Relaxed structures from a DFT study of interstitial H in amorphous InGaZnO4 (cooled at 270 K/ps)

They can include metastable forms and reference structures, such as a clean host or a free molecule. Learned potentials proposed many of the starting structures, and made any amorphous part.

A periodic cell (Ga24HIn24O96Zn24, charge +1), relaxed in r2SCAN:
169
Lattice="12.9055 0 0 0 12.9055 0 0 0 12.9055" pbc="T T T"
Zn 11.731 1.895 0.039
In 10.162 7.751 0.057
O 5.98 9.641 0.193
Zn 10.967 11.126 0.18
Ga 3.953 2.787 0.319
O 0.496 0.938 0.357
H 9.08 5.42 0.464
O 10.029 5.601 0.621
O 2.973 9.903 0.717
Zn 1.354 11.179 0.673
In 3.66 6.268 0.786
In 0.431 6.946 0.858
O 5.514 12.495 0.927
O 0.917 4.898 1.039
O 12.534 10.499 1.005
O 8.026 3.87 1.064
O 8.455 8.486 1.214
O 9.143 11.213 1.172
In 9.489 0.432 1.551
O 5.4 2.7 1.559
O 10.6 2.424 1.673
O 11.574 7.777 1.812
O 2.898 2.274 1.914
Ga 1.332 1.168 1.996
Zn 9.722 4.056 2.016
In 6.483 8.608 2.01
O 4.564 7.766 2.074
O 1.894 12.354 2.191
Ga 6.761 3.658 2.306
O 1.873 7.554 2.274
Ga 3.094 8.967 2.295
O 3.678 5.15 2.563
Zn 12.206 9.559 2.602
Zn 6.403 11.984 2.606
Zn 9.044 9.951 2.704
In 1.848 4.118 2.791
O 7.964 0.238 2.921
O 0.443 2.518 2.895
O 11.034 0.195 3.073
Zn 10.658 6.827 3.226
O 7.105 10.232 3.226
In 4.591 1.813 3.268
O 6.508 5.125 3.405
O 9.504 5.305 3.402
O 3.717 10.027 3.612
In 11.462 2.159 3.694
O 10.681 10.178 3.839
O 4.892 12.735 3.81
O 6.768 2.518 3.874
In 4.676 6.458 3.858
O 0.734 9.329 3.894
In 2.866 11.897 3.933
O 6.527 7.577 3.968
Ga 8.016 6.237 4.09
O 9.134 7.826 4.186
In 1.204 7.292 4.273
Ga 8.044 1.227 4.442
Ga 11.02 11.914 4.43
O 1.544 5.233 4.549
O 9.526 2.326 4.682
O 12.019 7.04 4.682
O 2.18 0.779 4.753
O 4.216 3.003 4.916
O 3.22 7.717 5.037
O 12.798 11.925 5.047
In 6.978 9.206 5.24
In 6.1 3.954 5.346
Ga 0.565 10.258 5.46
O 12.575 2.017 5.614
In 10.373 8.758 5.621
Ga 3.652 9.482 5.563
Zn 5.563 12.211 5.602
O 7.948 5.337 5.77
O 4.837 5.562 5.798
O 5.305 10.317 5.836
O 2.309 10.759 5.81
O 10.127 12.678 5.835
O 7.306 0.259 5.861
Ga 0.712 0.443 5.921
O 11.328 4.251 5.854
Zn 2.849 5.045 5.985
O 8.701 9.991 6.016
Zn 3.082 1.977 6.062
In 9.252 3.763 6.22
Ga 11.665 6.017 6.167
O 12.244 9.314 6.428
Zn 10.926 1.301 6.732
Ga 0.122 3.596 6.716
O 7.066 2.94 6.9
O 4.861 0.534 7.024
O 2.082 3.468 6.95
O 10.32 6.984 6.977
O 6.739 7.885 6.987
In 8.771 11.735 7.084
O 0.25 5.509 7.187
Zn 8.309 6.686 7.284
O 2.033 0.661 7.351
In 4.947 6.962 7.437
Ga 6.614 1.199 7.545
O 12.461 0.402 7.598
O 3.654 8.814 7.581
O 9.918 2.569 7.741
O 3.115 6.027 7.766
Zn 2.238 7.676 8.187
Ga 3.584 0.059 8.251
Zn 12.347 9.18 8.296
O 7.539 12.727 8.431
O 12.844 2.926 8.521
O 10.072 11.023 8.553
Ga 0.886 1.349 8.671
Zn 2.828 4.31 8.728
O 7.824 5.328 8.686
O 8.788 8.275 8.713
Zn 6.629 3.81 8.802
O 6.233 10.314 8.864
O 0.201 10.832 8.899
Ga 0.209 5.727 9.042
O 3.413 11.301 8.986
O 0.658 7.562 9.093
Ga 7.069 8.598 9.053
Ga 4.466 9.726 9.053
O 6.225 1.965 9.239
Zn 10.262 7.02 9.209
In 11.611 12.222 9.154
O 5.392 7.795 9.4
O 3.231 1.347 9.511
In 10.924 2.928 9.543
O 11.375 5.3 9.496
O 4.552 4.068 9.606
O 11.259 8.578 9.705
Ga 6.916 11.747 9.857
O 10.635 0.912 10.025
O 1.494 4.876 10.027
Zn 9.69 9.724 9.963
O 0.735 0.357 10.238
Ga 4.66 2.253 10.166
In 1.702 11.201 10.216
Ga 8.315 5.259 10.459
O 9.463 3.744 10.923
Zn 12.732 8.362 10.884
O 8.399 11.469 10.921
O 7.31 8.805 10.976
O 4.153 9.524 10.987
O 9.432 6.557 11.099
O 5.681 12.261 11.124
O 6.87 4.397 11.163
Zn 5.067 5.126 11.227
Zn 9.343 0.27 11.281
O 1.072 9.66 11.42
Ga 5.626 8.368 11.524
O 12.255 3.395 11.729
In 11.038 5.101 11.655
Ga 1.634 0.833 11.813
O 5.116 2.001 11.945
O 2.473 2.408 11.987
In 1.432 4.232 11.992
Zn 2.611 8.702 11.985
O 10.131 9.61 11.995
O 2.505 12.091 12.041
O 12.063 6.944 12.093
Zn 7.901 3.082 12.19
O 5.145 6.79 12.238
Ga 6.221 0.594 12.449
O 7.97 1.155 12.489
O 2.11 6.961 12.463
In 8.082 10.104 12.548
O 3.68 4.503 12.565
In 4.443 11.139 12.584
O 10.681 0.178 12.747

A periodic cell (Ga24HIn24O96Zn24, charge +1), relaxed in HSE06:
169
Lattice="12.9055 0 0 0 12.9055 0 0 0 12.9055" pbc="T T T"
Zn 11.744 1.899 0.057
In 10.171 7.739 0.058
O 5.997 9.647 0.188
Zn 10.973 11.118 0.184
Ga 3.972 2.804 0.326
O 0.518 0.944 0.353
H 9.082 5.415 0.438
O 10.024 5.595 0.598
O 2.984 9.93 0.718
Zn 1.363 11.217 0.7
In 3.677 6.276 0.775
In 0.446 6.943 0.853
O 5.52 12.483 0.911
O 0.956 4.915 1.041
O 12.547 10.507 1.008
O 8.024 3.869 1.069
O 8.458 8.482 1.204
O 9.148 11.21 1.168
In 9.509 0.418 1.569
O 5.397 2.713 1.582
O 10.607 2.416 1.702
O 11.584 7.759 1.8
O 2.911 2.298 1.931
Ga 1.349 1.2 1.984
Zn 9.724 4.062 1.994
In 6.494 8.61 1.996
O 4.575 7.783 2.069
O 1.895 12.39 2.215
Ga 6.767 3.663 2.313
O 1.864 7.588 2.271
Ga 3.106 8.975 2.281
O 3.683 5.186 2.555
Zn 12.209 9.546 2.596
Zn 6.404 11.994 2.601
Zn 9.039 9.954 2.7
In 1.864 4.136 2.785
O 7.971 0.25 2.916
O 0.458 2.532 2.9
O 11.032 0.185 3.092
Zn 10.682 6.819 3.243
O 7.098 10.226 3.215
In 4.596 1.827 3.279
O 6.517 5.126 3.411
O 9.516 5.298 3.398
O 3.68 10.043 3.608
In 11.482 2.139 3.683
In 4.691 6.47 3.849
O 10.675 10.174 3.839
O 4.88 12.752 3.808
O 6.782 2.53 3.878
O 6.546 7.577 3.943
O 0.713 9.316 3.912
In 2.859 11.91 3.941
Ga 8.033 6.23 4.085
O 9.155 7.809 4.192
In 1.223 7.294 4.258
Ga 8.041 1.23 4.442
Ga 11.016 11.9 4.442
O 1.575 5.247 4.53
O 9.547 2.299 4.696
O 12.054 7.018 4.684
O 2.184 0.761 4.804
O 4.225 2.995 4.925
O 3.234 7.727 5.027
O 12.787 11.926 5.067
In 6.957 9.199 5.226
In 6.095 3.962 5.338
Ga 3.639 9.492 5.547
Ga 0.546 10.254 5.46
O 12.57 2.013 5.614
In 10.355 8.759 5.626
Zn 5.543 12.223 5.608
O 7.961 5.325 5.761
O 4.842 5.573 5.78
O 5.295 10.315 5.81
O 2.29 10.75 5.806
O 10.107 12.644 5.842
O 7.291 0.267 5.854
Ga 0.706 0.441 5.94
O 11.331 4.257 5.871
Zn 2.854 5.031 5.984
O 8.676 9.977 6.002
Zn 3.086 1.973 6.085
In 9.267 3.771 6.183
Ga 11.677 6.021 6.171
O 12.209 9.335 6.43
Zn 10.896 1.302 6.685
Ga 0.117 3.591 6.724
O 7.022 2.941 6.891
O 4.836 0.532 7.044
O 2.075 3.464 6.958
O 10.326 6.986 6.966
O 6.725 7.876 6.955
In 8.736 11.715 7.068
O 0.251 5.496 7.192
Zn 8.298 6.683 7.281
O 2.002 0.667 7.401
In 4.935 6.985 7.412
Ga 6.597 1.198 7.544
O 12.419 0.401 7.594
O 3.642 8.815 7.592
O 9.884 2.566 7.705
O 3.135 6.016 7.761
Zn 2.244 7.649 8.195
Ga 3.564 0.063 8.284
Zn 12.352 9.186 8.298
O 7.502 12.696 8.404
O 12.799 2.921 8.52
O 10.007 11.022 8.56
Ga 0.811 1.335 8.674
Zn 2.849 4.314 8.748
O 7.859 5.31 8.684
O 8.761 8.247 8.707
Zn 6.641 3.81 8.772
O 6.218 10.302 8.877
O 0.145 10.857 8.931
Ga 0.211 5.708 9.044
O 3.379 11.292 8.996
O 0.649 7.544 9.078
Ga 7.053 8.59 9.058
Ga 4.451 9.727 9.06
In 11.541 12.216 9.118
O 6.271 1.963 9.247
Zn 10.265 7.011 9.199
O 5.39 7.781 9.38
In 10.864 2.922 9.496
O 11.38 5.286 9.493
O 3.286 1.333 9.557
O 4.583 4.059 9.602
O 11.253 8.571 9.694
Ga 6.913 11.737 9.858
O 10.629 0.914 10.021
O 1.493 4.863 10.037
Zn 9.677 9.691 9.959
O 0.749 0.375 10.248
Ga 4.712 2.25 10.172
In 1.666 11.22 10.214
Ga 8.334 5.251 10.455
O 9.483 3.739 10.913
Zn 12.73 8.341 10.871
O 8.383 11.474 10.938
O 7.314 8.806 10.972
O 4.173 9.519 10.992
O 9.448 6.545 11.094
O 5.678 12.263 11.119
O 6.894 4.418 11.179
Zn 5.089 5.129 11.23
Zn 9.342 0.273 11.299
O 1.08 9.646 11.37
Ga 5.638 8.378 11.537
In 11.052 5.098 11.64
Ga 1.661 0.84 11.808
O 12.28 3.429 11.794
O 5.14 2.014 11.959
O 2.485 2.413 12.024
In 1.436 4.219 12.002
Zn 2.61 8.733 11.993
O 10.128 9.593 12.001
O 2.501 12.088 12.036
O 12.071 6.936 12.1
Zn 7.89 3.082 12.195
O 5.158 6.8 12.241
Ga 6.225 0.586 12.442
O 7.963 1.159 12.481
O 2.13 6.989 12.485
In 8.094 10.097 12.547
O 3.695 4.512 12.565
In 4.449 11.142 12.569
O 10.679 0.183 12.763

A periodic cell (Ga24HIn24O96Zn24, charge -1), relaxed in r2SCAN:
169
Lattice="12.9055 0 0 0 12.9055 0 0 0 12.9055" pbc="T T T"
Zn 11.702 1.906 0.066
In 10.106 7.629 0.077
O 5.956 9.672 0.194
Zn 10.908 11.087 0.167
Ga 3.958 2.795 0.346
O 0.501 0.986 0.361
O 10.585 5.642 0.74
O 2.938 9.931 0.738
Zn 1.342 11.227 0.656
In 3.562 6.322 0.844
In 0.33 6.928 0.82
O 5.505 12.506 0.945
O 7.945 3.891 0.98
O 0.966 4.914 1.022
O 12.509 10.634 1.02
O 8.402 8.454 1.2
O 9.116 11.188 1.19
In 9.466 0.436 1.555
O 5.396 2.682 1.571
O 10.521 2.474 1.65
Zn 9.689 4.259 1.705
O 11.585 7.905 1.81
O 2.884 2.288 1.937
Ga 1.312 1.188 2.018
In 6.433 8.621 2.005
O 4.509 7.807 2.111
O 1.827 7.562 2.227
O 1.895 12.382 2.201
Ga 6.773 3.664 2.289
Ga 3.025 9.006 2.332
O 3.638 5.182 2.605
Zn 12.196 9.631 2.579
Zn 6.415 11.973 2.624
Zn 9.012 9.87 2.719
In 1.826 4.131 2.808
O 0.402 2.543 2.893
O 7.965 0.245 2.958
O 10.997 0.262 3.089
Zn 10.663 6.8 3.117
O 7.075 10.22 3.244
In 4.596 1.801 3.273
O 9.477 5.309 3.324
O 6.504 5.14 3.368
O 3.707 10.03 3.643
In 11.377 2.262 3.652
O 6.78 2.53 3.849
O 0.745 9.383 3.843
O 10.662 10.223 3.833
O 4.892 12.729 3.815
In 4.635 6.524 3.878
In 2.866 11.895 3.942
Ga 8.031 6.249 4.039
O 6.521 7.58 3.971
O 9.145 7.872 4.086
In 1.162 7.317 4.229
Ga 10.993 11.954 4.419
Ga 8.043 1.264 4.472
O 1.473 5.243 4.555
O 11.999 7.058 4.626
O 2.173 0.801 4.741
O 9.542 2.314 4.8
O 4.248 2.958 4.932
O 3.112 7.745 5.026
O 12.783 11.966 5.003
In 6.099 4.003 5.286
In 6.9 9.157 5.304
Ga 0.555 10.297 5.417
O 12.539 2.042 5.598
In 10.356 8.795 5.557
Zn 5.546 12.206 5.609
O 7.96 5.388 5.74
O 4.775 5.56 5.713
Ga 3.604 9.461 5.685
O 2.283 10.807 5.806
O 7.292 0.246 5.87
Ga 0.691 0.481 5.881
O 11.309 4.295 5.851
O 5.27 10.327 5.861
O 10.108 12.622 5.872
Zn 2.822 5.123 5.969
O 8.636 9.963 6.04
Zn 3.064 1.998 6.057
Ga 11.663 6.066 6.136
In 9.248 3.817 6.34
O 12.227 9.369 6.382
Zn 10.88 1.307 6.667
O 7.186 2.906 6.736
Ga 0.068 3.622 6.705
O 2.023 3.488 6.889
O 10.339 7.074 6.915
O 4.853 0.553 7.016
O 6.686 7.834 7.08
In 8.668 11.741 7.077
O 0.206 5.542 7.218
Zn 8.367 6.738 7.266
O 2.017 0.692 7.35
Ga 6.595 1.26 7.53
O 12.427 0.375 7.563
O 3.559 8.913 7.575
O 9.982 2.554 7.778
O 3.153 5.923 7.798
In 5.281 6.296 7.765
Zn 2.358 7.592 8.141
Ga 3.575 0.071 8.241
Zn 12.424 9.134 8.237
Zn 6.712 4.098 8.377
O 12.861 2.925 8.514
O 8.436 5.136 8.544
O 7.481 12.805 8.477
Ga 0.805 1.304 8.641
O 9.928 11.019 8.573
Zn 2.532 4.251 8.68
O 8.738 8.21 8.774
O 6.202 10.347 8.829
O 0.153 10.828 8.924
O 0.727 7.642 9.043
Ga 6.998 8.608 8.984
Ga 4.424 9.709 9.02
O 3.4 11.33 8.994
O 6.15 2.294 9.053
Ga 0.149 5.861 9.072
In 11.523 12.17 9.08
H 4.801 4.395 9.238
Zn 10.222 6.984 9.283
O 3.298 1.325 9.533
O 11.366 5.314 9.546
O 5.304 7.86 9.458
In 10.965 2.911 9.587
O 11.251 8.576 9.616
O 4.153 4.062 9.911
Ga 6.896 11.736 9.873
O 10.658 0.873 10.03
Zn 9.652 9.661 9.96
O 1.393 4.947 10.056
O 0.759 0.378 10.237
Ga 4.71 2.232 10.18
In 1.691 11.239 10.206
Ga 8.434 5.133 10.396
Zn 12.68 8.492 10.868
O 7.26 8.864 10.941
O 9.512 3.663 10.998
O 6.879 4.408 11.023
O 4.096 9.575 11.002
O 8.366 11.486 10.958
O 5.656 12.312 11.117
O 9.409 6.486 11.161
Zn 9.35 0.26 11.287
Zn 5.202 5.14 11.496
Ga 5.576 8.387 11.473
O 1.041 9.745 11.451
O 12.289 3.336 11.685
In 11.093 5.085 11.727
Ga 1.635 0.872 11.814
O 5.178 2.048 11.954
O 2.509 2.435 11.992
In 1.447 4.25 11.987
O 12.105 7.03 11.982
Zn 2.558 8.732 11.998
O 10.104 9.536 11.993
O 2.506 12.136 12.051
Zn 7.88 3.082 12.152
O 5.133 6.864 12.341
O 2.075 6.98 12.45
Ga 6.227 0.591 12.476
O 7.97 1.152 12.488
In 8.067 10.068 12.551
In 4.424 11.149 12.588
O 3.723 4.531 12.66
O 10.665 0.172 12.764

A periodic cell (Ga24HIn24O96Zn24, charge -1), relaxed in HSE06:
169
Lattice="12.9055 0 0 0 12.9055 0 0 0 12.9055" pbc="T T T"
Zn 11.712 1.907 0.078
In 10.113 7.618 0.08
O 5.974 9.674 0.188
Zn 10.915 11.078 0.173
O 0.517 0.991 0.363
Ga 3.968 2.81 0.351
O 10.556 5.637 0.713
O 2.954 9.956 0.74
Zn 1.352 11.255 0.684
In 3.588 6.33 0.825
In 0.357 6.94 0.813
O 5.512 12.495 0.924
O 7.947 3.866 0.999
O 0.981 4.932 1.013
O 12.521 10.627 1.022
O 8.406 8.453 1.196
O 9.119 11.187 1.181
In 9.485 0.423 1.569
O 5.385 2.687 1.59
O 10.53 2.464 1.671
Zn 9.692 4.258 1.706
O 11.597 7.88 1.802
Ga 1.322 1.215 2.015
O 2.888 2.312 1.952
In 6.446 8.622 1.992
O 4.526 7.815 2.104
O 1.825 7.593 2.229
O 1.891 12.412 2.223
Ga 6.772 3.658 2.3
Ga 3.047 9.01 2.317
O 3.638 5.215 2.589
Zn 12.194 9.613 2.575
Zn 6.412 11.979 2.616
Zn 9.004 9.883 2.713
In 1.832 4.154 2.79
O 7.968 0.253 2.946
O 0.409 2.56 2.896
O 10.992 0.249 3.105
Zn 10.677 6.8 3.141
O 7.067 10.214 3.231
In 4.592 1.808 3.283
O 9.483 5.308 3.325
O 6.51 5.13 3.378
In 11.391 2.239 3.646
O 3.674 10.043 3.639
O 10.65 10.22 3.837
O 4.877 12.739 3.811
O 6.778 2.527 3.854
In 4.644 6.529 3.87
O 0.716 9.369 3.865
In 2.855 11.899 3.948
Ga 8.04 6.239 4.043
O 6.531 7.576 3.956
O 9.155 7.855 4.106
In 1.178 7.322 4.218
Ga 10.987 11.942 4.433
Ga 8.036 1.26 4.467
O 1.503 5.257 4.531
O 12.031 7.035 4.632
O 2.166 0.784 4.772
O 9.55 2.295 4.789
O 4.256 2.942 4.944
O 3.123 7.753 5.014
O 12.77 11.965 5.022
In 6.093 3.998 5.285
In 6.886 9.145 5.296
Ga 0.534 10.293 5.42
O 12.534 2.037 5.6
In 10.337 8.799 5.568
Zn 5.529 12.209 5.611
O 7.97 5.37 5.738
O 4.776 5.556 5.691
Ga 3.592 9.465 5.684
O 5.264 10.317 5.833
O 2.264 10.799 5.795
O 7.285 0.241 5.86
Ga 0.683 0.476 5.897
O 11.305 4.295 5.869
O 10.096 12.604 5.881
Zn 2.822 5.117 5.968
O 8.612 9.957 6.03
Zn 3.043 2.003 6.063
Ga 11.665 6.064 6.14
In 9.251 3.802 6.302
O 12.193 9.389 6.39
Zn 10.868 1.306 6.645
O 7.179 2.897 6.719
Ga 0.054 3.616 6.72
O 2.008 3.489 6.898
O 10.34 7.075 6.902
O 4.849 0.537 7.036
O 6.681 7.825 7.065
In 8.648 11.729 7.064
O 0.199 5.53 7.224
Zn 8.367 6.725 7.267
O 1.999 0.698 7.38
Ga 6.588 1.254 7.526
O 12.408 0.372 7.565
O 3.536 8.942 7.583
O 9.962 2.554 7.755
O 3.168 5.923 7.79
In 5.297 6.277 7.751
Zn 2.374 7.586 8.148
Zn 12.426 9.143 8.244
Ga 3.565 0.081 8.263
Zn 6.751 4.087 8.367
O 12.826 2.915 8.518
O 7.469 12.787 8.459
Ga 0.767 1.298 8.648
O 8.453 5.142 8.562
O 9.885 11.022 8.577
Zn 2.544 4.266 8.686
O 8.72 8.197 8.768
O 6.193 10.345 8.829
O 0.726 7.631 9.027
Ga 6.985 8.605 8.967
Ga 4.416 9.722 9.022
O 0.107 10.848 8.956
O 3.375 11.337 9.01
O 6.171 2.292 9.051
Ga 0.152 5.853 9.074
In 11.474 12.17 9.052
H 4.811 4.396 9.235
Zn 10.219 6.978 9.282
O 5.301 7.863 9.447
O 3.328 1.335 9.55
In 10.922 2.91 9.558
O 11.374 5.31 9.553
O 11.248 8.569 9.613
O 4.174 4.062 9.904
Ga 6.903 11.727 9.87
O 10.658 0.875 10.026
Zn 9.64 9.636 9.953
O 1.392 4.938 10.066
O 0.779 0.394 10.246
Ga 4.74 2.237 10.181
In 1.664 11.255 10.206
Ga 8.443 5.138 10.406
Zn 12.681 8.473 10.861
O 7.265 8.877 10.927
O 9.527 3.667 10.992
O 6.896 4.418 11.039
O 4.117 9.579 11.003
O 8.359 11.488 10.969
O 5.662 12.311 11.108
O 9.42 6.488 11.159
Zn 9.351 0.262 11.298
O 1.048 9.736 11.414
Zn 5.208 5.15 11.485
Ga 5.588 8.394 11.46
O 12.3 3.357 11.723
In 11.101 5.088 11.721
Ga 1.655 0.874 11.818
O 5.181 2.049 11.96
O 2.511 2.44 12.022
In 1.432 4.229 11.991
O 12.12 7.019 11.993
Zn 2.566 8.766 12.005
O 10.102 9.52 12.002
O 2.506 12.133 12.05
Zn 7.885 3.087 12.16
O 5.149 6.874 12.331
Ga 6.229 0.587 12.462
O 7.961 1.158 12.468
O 2.102 7.014 12.471
In 8.076 10.06 12.546
In 4.436 11.149 12.573
O 3.735 4.538 12.657
O 10.662 0.174 12.776

A periodic cell (Ga24HIn24O96Zn24, charge -1), relaxed in r2SCAN:
169
Lattice="12.9055 0 0 0 12.9055 0 0 0 12.9055" pbc="T T T"
Zn 11.722 1.857 0.015
In 10.157 7.635 0.072
Zn 10.956 11.086 0.191
O 0.535 0.943 0.284
Ga 4.015 2.811 0.319
O 5.993 9.725 0.262
Zn 1.354 11.247 0.645
O 10.494 5.63 0.71
O 2.956 9.935 0.726
In 3.656 6.274 0.845
In 0.384 6.925 0.824
O 7.958 3.798 1.028
O 12.557 10.564 1.013
O 5.462 12.537 0.965
O 0.981 4.909 1.06
O 8.43 8.448 1.201
O 9.127 11.202 1.177
In 9.433 0.443 1.507
O 10.53 2.429 1.608
O 5.43 2.636 1.564
Zn 9.696 4.215 1.701
O 11.604 7.842 1.834
Ga 1.343 1.205 1.935
O 2.913 2.293 1.928
In 6.453 8.493 1.976
O 4.49 7.789 2.171
O 1.922 12.399 2.161
Ga 6.78 3.614 2.334
O 1.807 7.585 2.266
Ga 3.034 8.986 2.305
O 3.671 5.132 2.599
Zn 12.226 9.573 2.579
Zn 6.376 11.918 2.615
Zn 9.017 9.872 2.676
O 0.412 2.526 2.838
In 1.846 4.112 2.84
O 7.929 0.195 2.914
O 10.981 0.187 3.024
Zn 10.639 6.724 3.096
In 4.613 1.752 3.248
O 7.073 10.16 3.198
O 9.454 5.233 3.347
O 6.467 5.069 3.426
In 11.382 2.179 3.583
O 3.651 10.045 3.626
O 10.664 10.169 3.784
O 4.876 12.687 3.844
O 6.775 2.482 3.895
In 4.617 6.434 3.917
O 0.725 9.354 3.913
In 2.822 11.906 3.935
O 6.503 7.513 3.955
Ga 7.998 6.179 4.055
O 9.108 7.792 4.081
In 1.157 7.317 4.261
Ga 8.024 1.175 4.445
Ga 11.004 11.902 4.373
O 1.527 5.301 4.537
O 2.104 0.759 4.744
O 9.513 2.246 4.728
O 11.941 7.053 4.663
O 4.249 2.895 4.913
O 12.773 11.928 5.017
O 3.191 7.733 5.071
In 6.971 9.159 5.2
In 6.051 3.921 5.366
O 12.41 1.968 5.5
In 10.391 8.688 5.479
Ga 0.55 10.282 5.477
Ga 3.624 9.5 5.569
Zn 5.567 12.181 5.641
O 11.249 4.283 5.813
O 7.914 5.323 5.759
O 4.751 5.509 5.83
O 5.305 10.278 5.822
O 2.287 10.785 5.838
O 10.124 12.587 5.822
O 7.324 0.204 5.875
Ga 0.643 0.48 5.893
Zn 3.008 1.984 6.003
O 8.717 9.902 5.99
In 9.189 3.74 6.207
Zn 2.664 5.04 6.17
Ga 11.627 6.037 6.175
O 12.197 9.33 6.388
Zn 10.838 1.286 6.636
O 1.822 3.363 6.584
Ga 12.896 3.575 6.593
O 7.064 2.903 6.898
O 6.736 7.85 6.93
O 10.276 7 6.973
O 4.95 0.435 7.128
O 0.212 5.501 7.149
In 8.821 11.616 7.082
Zn 8.288 6.676 7.288
O 2.083 0.709 7.381
In 4.893 7.009 7.365
O 12.464 0.473 7.552
Ga 6.698 1.145 7.587
O 3.605 8.844 7.567
O 9.889 2.548 7.715
O 3.06 6.086 7.801
Zn 2.148 7.781 8.167
Zn 11.882 9.576 8.21
Ga 3.602 0.024 8.287
O 7.674 12.66 8.435
O 12.775 2.988 8.456
O 10.24 10.97 8.527
Ga 0.885 1.462 8.602
O 7.927 5.271 8.667
Zn 6.621 3.797 8.772
O 8.777 8.309 8.758
O 6.239 10.336 8.878
O 0.166 10.93 8.879
Ga 0.255 5.578 9.018
O 3.406 11.235 8.979
Ga 7.063 8.614 9.1
Ga 4.482 9.681 9.077
Zn 10.295 7.012 9.207
O 0.708 7.383 9.175
In 11.642 12.371 9.191
O 6.428 1.854 9.321
O 4.689 3.839 9.283
O 5.378 7.856 9.314
In 10.875 2.991 9.506
Zn 3.291 5.133 9.505
O 11.385 5.258 9.506
O 3.352 1.131 9.708
O 11.258 8.597 9.664
Ga 6.955 11.746 9.866
O 10.587 0.977 10.034
Zn 9.683 9.717 10.042
Ga 4.776 2.184 10.105
O 1.496 4.73 10.073
O 0.738 0.458 10.179
In 1.692 11.224 10.175
Ga 8.339 5.253 10.465
H 4.019 6.224 10.502
Zn 12.807 8.313 10.736
O 9.443 3.733 10.947
O 8.473 11.405 10.885
O 7.276 8.804 11.016
O 4.186 9.504 11.042
O 6.84 4.456 11.14
O 9.456 6.549 11.094
O 5.761 12.226 11.181
Zn 9.331 0.26 11.284
Zn 5.155 5.319 11.345
O 1.086 9.667 11.343
Ga 1.708 0.872 11.731
O 12.263 3.35 11.721
In 11.068 5.089 11.703
Ga 5.634 8.425 11.695
O 5.189 2.033 11.93
O 2.528 2.434 12.031
In 1.394 4.183 12.048
O 12.136 6.99 12.001
Zn 2.584 8.723 11.998
O 10.13 9.543 12.049
O 2.502 12.1 12.006
Zn 7.847 3.085 12.157
Ga 6.223 0.605 12.49
O 7.987 1.128 12.512
O 2.152 6.982 12.505
O 3.779 4.529 12.606
O 5.401 6.896 12.616
In 8.101 10.082 12.576
In 4.428 11.167 12.6
O 10.681 0.134 12.727
